Relaxed crystal structures

Sc3Zr2Si3 (P63/mcm), relaxed in r2SCAN:
{"group": "P6_3/mcm", "cell": {"a": 7.941, "c": 5.758}, "sites": [["Sc", "6g", 0.2445, 0, 0.25], ["Zr", "4d", "1/3", "2/3", 0], ["Si", "6g", 0.6055, 0, 0.25]]}

Sc3Hf2Sb3 (P63/mcm), relaxed in r2SCAN:
{"group": "P6_3/mcm", "cell": {"a": 8.462, "c": 5.786}, "sites": [["Sc", "6g", 0.255, 0, 0.25], ["Hf", "4d", "1/3", "2/3", 0], ["Sb", "6g", 0.6162, 0, 0.25]]}

Sc3Mo2Si3 (P63/mcm), relaxed in r2SCAN:
{"group": "P6_3/mcm", "cell": {"a": 7.688, "c": 5.258}, "sites": [["Sc", "6g", 0.2495, 0, 0.25], ["Mo", "4d", "1/3", "2/3", 0], ["Si", "6g", 0.6008, 0, 0.25]]}

Sc3Zr2Sb3 (P63/mcm), relaxed in r2SCAN:
{"group": "P6_3/mcm", "cell": {"a": 8.508, "c": 5.831}, "sites": [["Sc", "6g", 0.256, 0, 0.25], ["Zr", "4d", "1/3", "2/3", 0], ["Sb", "6g", 0.6182, 0, 0.25]]}

Li2Sc3Pt3 (P63/mcm), relaxed in r2SCAN:
{"group": "P6_3/mcm", "cell": {"a": 7.956, "c": 5.207}, "sites": [["Li", "4d", "1/3", "2/3", 0], ["Sc", "6g", 0.2685, 0, 0.25], ["Pt", "6g", 0.6173, 0, 0.25]]}

Na3Sc2Pb3 (P63/mcm), relaxed in r2SCAN:
{"group": "P6_3/mcm", "cell": {"a": 8.989, "c": 6.298}, "sites": [["Na", "6g", 0.2391, 0, 0.25], ["Sc", "4d", "1/3", "2/3", 0], ["Pb", "6g", 0.5821, 0, 0.25]]}

Sc5Pt3 (P63/mcm), relaxed in r2SCAN:
{"group": "P6_3/mcm", "cell": {"a": 8.009, "c": 5.588}, "sites": [["Sc", "4d", "1/3", "2/3", 0], ["Sc", "6g", 0.2431, 0, 0.25], ["Pt", "6g", 0.6035, 0, 0.25]]}
